Relaxed structures from a DFT study of interstitial F in HfO2 (P21/c)

They can include metastable forms, forms that only their symmetry keeps from distorting, and reference structures, such as a clean host or a free molecule. Many lattices were held, and may come from another functional. Learned potentials proposed many of the starting structures, and made any amorphous part.

A supercell with the defect (1 F, 96 Hf and 192 O atoms, charge -1), relaxed in r2SCAN:
289
Lattice="11.9564 0 -10.4611 -14.476 -5.1816 -5.2033 -8.4978 10.3633 -10.4339" pbc="T T T"
Hf -10.129 5.398 -24.576
O -6.586 6.521 -23.604
O -11.202 3.844 -23.376
O -9.385 6.043 -22.677
O -4.275 6.047 -22.685
Hf -12.776 4.96 -22.394
Hf -7.658 4.967 -22.409
Hf -5.445 7.559 -21.969
O -8.835 3.456 -21.693
O -7.016 1.258 -21.008
O -7.015 6.437 -20.991
O -1.902 6.439 -20.995
O -11.639 3.914 -20.762
O -6.52 3.925 -20.782
O -1.413 9.113 -20.777
O -9.815 1.724 -20.067
O -4.684 1.712 -20.148
O -9.813 6.907 -20.058
O -4.703 6.904 -20.072
O 0.408 6.908 -20.079
Hf -13.215 2.796 -19.785
Hf -8.092 2.809 -19.802
Hf -2.982 2.805 -19.807
Hf -2.978 7.984 -19.795
Hf 2.134 7.988 -19.807
Hf -5.868 0.216 -19.413
Hf -5.879 5.393 -19.356
Hf -0.764 5.393 -19.358
Hf -16.111 5.392 -19.341
Hf -10.987 5.389 -19.347
O -14.382 4.313 -19.072
O -9.266 4.311 -19.079
O -4.166 4.297 -19.072
O 0.963 9.498 -19.093
O -7.452 1.318 -18.396
O -2.321 1.344 -18.4
O -12.557 6.504 -18.364
O -7.447 6.514 -18.379
O -2.341 6.509 -18.381
O 2.778 6.516 -18.394
O -6.948 -1.325 -18.158
O -12.068 3.841 -18.152
O -6.958 3.838 -18.178
O -1.847 3.853 -18.152
O -1.841 9.018 -18.167
O -17.184 3.855 -18.144
O -5.064 0.949 -17.669
O -0.012 0.868 -17.47
O -10.242 6.039 -17.45
O -5.138 6.045 -17.457
O -0.02 6.044 -17.468
O 5.088 6.046 -17.474
O -10.24 0.867 -17.449
O -15.367 6.039 -17.439
Hf -8.515 -0.212 -17.165
Hf -3.434 -0.191 -17.19
Hf -3.424 4.948 -17.168
Hf -18.754 4.971 -17.167
Hf -13.637 4.963 -17.174
Hf -8.513 4.954 -17.175
Hf 1.705 4.962 -17.197
Hf -6.3 2.312 -16.798
Hf 3.914 7.554 -16.76
Hf -11.417 2.374 -16.733
Hf -1.19 2.374 -16.746
Hf -1.201 7.545 -16.749
Hf -11.415 7.552 -16.736
Hf -6.31 7.559 -16.745
O -4.604 -1.689 -16.455
O -14.809 3.452 -16.464
O -9.694 3.458 -16.458
O -4.638 3.467 -16.453
O 0.53 3.464 -16.47
O -4.58 8.633 -16.48
O 0.527 8.625 -16.48
O -2.768 -3.925 -15.774
O -12.993 1.258 -15.763
O -7.849 1.293 -15.753
O -2.707 1.252 -15.789
O 2.352 1.257 -15.783
O -12.996 6.439 -15.761
O -7.879 6.43 -15.766
O -2.771 6.424 -15.77
O 2.347 6.434 -15.781
O 2.848 3.926 -15.561
O -2.274 9.102 -15.555
O -2.281 -1.26 -15.543
O -7.382 -1.218 -15.528
O -17.614 3.93 -15.538
O -12.505 3.927 -15.543
O -7.365 3.916 -15.543
O -2.32 3.888 -15.535
O -7.389 9.111 -15.548
O -5.295 1.298 -15.244
O -5.563 -3.46 -14.852
O -0.457 -3.453 -14.854
O 4.659 1.727 -14.861
O -0.462 6.892 -14.853
O -15.794 1.731 -14.837
O -10.678 1.728 -14.842
O -0.434 1.721 -14.848
O -15.799 6.917 -14.836
O -10.682 6.913 -14.841
O -5.594 6.951 -14.838
Hf -8.942 -2.357 -14.56
Hf -3.843 -2.368 -14.562
Hf 1.266 -2.37 -14.583
Hf -19.186 2.808 -14.563
Hf -14.069 2.807 -14.562
Hf -3.956 2.756 -14.587
Hf 1.273 2.808 -14.579
Hf 6.381 2.808 -14.586
Hf -8.954 7.991 -14.567
Hf -3.848 7.99 -14.576
Hf -8.947 2.816 -14.55
Hf -11.85 0.218 -14.125
Hf -1.64 0.223 -14.142
Hf 3.484 0.217 -14.148
Hf -6.666 0.282 -14.094
Hf -16.969 5.403 -14.125
Hf -11.862 5.402 -14.129
Hf -6.734 5.394 -14.136
Hf -1.651 5.369 -14.139
Hf 3.49 5.396 -14.144
O -10.143 -0.871 -13.854
O 0.095 -0.859 -13.87
O -15.244 4.324 -13.856
O -10.165 4.315 -13.858
O 0.093 4.315 -13.868
O 5.212 4.316 -13.865
O -4.912 4.466 -13.936
O -5.013 9.511 -13.865
O -5.031 -0.919 -13.786
O -20.36 4.319 -13.845
F -6.135 2.407 -13.478
O -3.203 -3.854 -13.159
O -13.428 1.336 -13.153
O -8.366 1.314 -13.15
O -3.24 1.311 -13.159
O 1.92 1.336 -13.167
O 7.027 1.341 -13.174
O -8.314 6.541 -13.154
O -3.181 6.538 -13.158
O 1.919 6.512 -13.169
O -13.441 6.525 -13.149
O -7.83 -1.362 -12.94
O -12.934 -1.337 -12.927
O -2.689 -1.349 -12.935
O 2.407 -1.333 -12.95
O -12.939 3.848 -12.926
O -2.706 3.83 -12.927
O 2.41 3.847 -12.947
O -18.048 3.855 -12.935
O -7.904 3.914 -12.916
O -7.816 9.041 -12.933
O 9.342 0.879 -12.258
O -6.011 -4.342 -12.232
O -16.224 0.862 -12.24
O -11.12 0.858 -12.226
O -0.895 0.866 -12.246
O 4.227 0.864 -12.248
O -6.007 6.035 -12.231
O -0.891 6.037 -12.241
O -11.133 6.06 -12.238
Hf -14.501 -0.219 -11.953
Hf -9.366 -0.206 -11.962
Hf 0.832 -0.214 -11.974
Hf 5.951 -0.21 -11.975
O -6.115 0.603 -12.011
Hf -14.502 4.971 -11.953
Hf -4.26 4.98 -11.976
Hf 0.833 4.964 -11.971
Hf -4.288 -0.257 -11.914
Hf -9.409 4.974 -11.947
Hf -7.121 2.377 -11.577
Hf -7.17 -2.809 -11.524
Hf -2.06 -2.813 -11.525
Hf -17.396 2.377 -11.533
Hf -12.285 2.37 -11.515
Hf -2.073 2.373 -11.53
Hf 3.058 2.378 -11.53
Hf 8.166 2.39 -11.535
Hf -12.294 7.562 -11.514
Hf -7.177 7.555 -11.528
Hf -2.055 7.56 -11.534
O -0.334 -1.73 -11.256
O 4.78 -1.729 -11.265
O -0.336 3.448 -11.257
O 4.786 3.457 -11.263
O -5.448 8.633 -11.258
O -5.393 -1.845 -11.241
O -10.56 -1.726 -11.241
O -15.677 3.465 -11.249
O -10.577 3.465 -11.235
O -5.423 3.477 -11.235
O -10.566 8.64 -11.243
O 1.484 1.256 -10.56
O 6.6 1.267 -10.566
O -3.627 6.442 -10.556
O -8.744 -3.93 -10.545
O -3.618 -3.945 -10.539
O -13.855 1.254 -10.544
O -8.741 1.265 -10.546
O -3.633 1.255 -10.538
O -8.747 6.444 -10.542
O -13.366 -1.257 -10.313
O -8.243 -1.257 -10.326
O -3.132 -1.263 -10.314
O 1.977 -1.255 -10.338
O -13.373 3.925 -10.31
O -8.246 3.927 -10.327
O -3.122 3.927 -10.325
O 1.975 3.927 -10.338
O -8.253 9.108 -10.324
O -11.545 -3.451 -9.615
O -6.446 -3.457 -9.601
O -11.543 1.727 -9.62
O -1.318 1.724 -9.627
O 3.798 1.731 -9.637
O -6.439 1.774 -9.607
O -6.434 6.911 -9.627
Hf -9.817 -2.368 -9.35
Hf 0.407 -2.375 -9.357
Hf -9.805 2.802 -9.357
Hf 0.405 2.806 -9.361
Hf -14.933 -2.376 -9.34
Hf -4.712 -2.396 -9.337
Hf -4.704 2.815 -9.348
Hf -12.718 0.221 -8.903
Hf -7.591 0.235 -8.936
Hf -2.491 0.216 -8.911
Hf 2.625 0.221 -8.927
Hf 7.736 0.217 -8.932
Hf -7.608 5.395 -8.917
Hf -2.489 5.397 -8.925
O -5.868 -0.852 -8.656
O 4.346 -0.866 -8.656
O -16.116 -0.89 -8.639
O -10.997 -0.867 -8.629
O -0.765 -0.863 -8.646
O -10.994 4.314 -8.629
O -5.876 4.333 -8.637
O -0.764 4.319 -8.649
O 6.164 1.322 -7.957
O -9.179 -3.843 -7.931
O -9.172 1.333 -7.935
O -4.06 1.336 -7.931
O 1.053 1.334 -7.947
O -4.063 6.52 -7.949
O -13.812 -1.319 -7.692
O -8.678 -1.332 -7.717
O -3.568 -1.34 -7.71
O 1.546 -1.336 -7.726
O -8.68 3.846 -7.714
O -3.568 3.848 -7.719
O -11.983 -4.314 -7.002
O -6.863 0.861 -7.016
O -1.749 0.858 -7.017
O 3.364 0.861 -7.026
Hf 5.092 -0.217 -6.758
Hf -10.248 -0.215 -6.739
Hf -5.14 -0.216 -6.743
Hf -0.021 -0.216 -6.747
Hf -5.146 4.964 -6.748
Hf -13.159 -2.796 -6.289
Hf -8.04 -2.804 -6.304
Hf -8.038 2.372 -6.302
Hf -2.926 2.37 -6.306
Hf 2.197 2.378 -6.311
O -11.427 -1.726 -6.02
O -6.312 -1.729 -6.034
O -1.195 -1.731 -6.037
O -6.319 3.457 -6.024
O -1.2 3.451 -6.04
O -9.61 -3.922 -5.32
O -4.498 1.251 -5.324
O 0.624 1.254 -5.335
O -9.116 -1.255 -5.101
O -4.002 -1.257 -5.104
O -4.01 3.908 -5.123
O -2.181 1.719 -4.415
Hf -5.574 -2.372 -4.13
Hf -3.359 0.22 -3.692
Hf 1.757 0.221 -3.699
O -6.745 -0.859 -3.415
O -1.633 -0.861 -3.42
O 0.186 1.343 -2.72
O -4.435 -1.329 -2.493
Hf -0.893 -0.212 -1.522
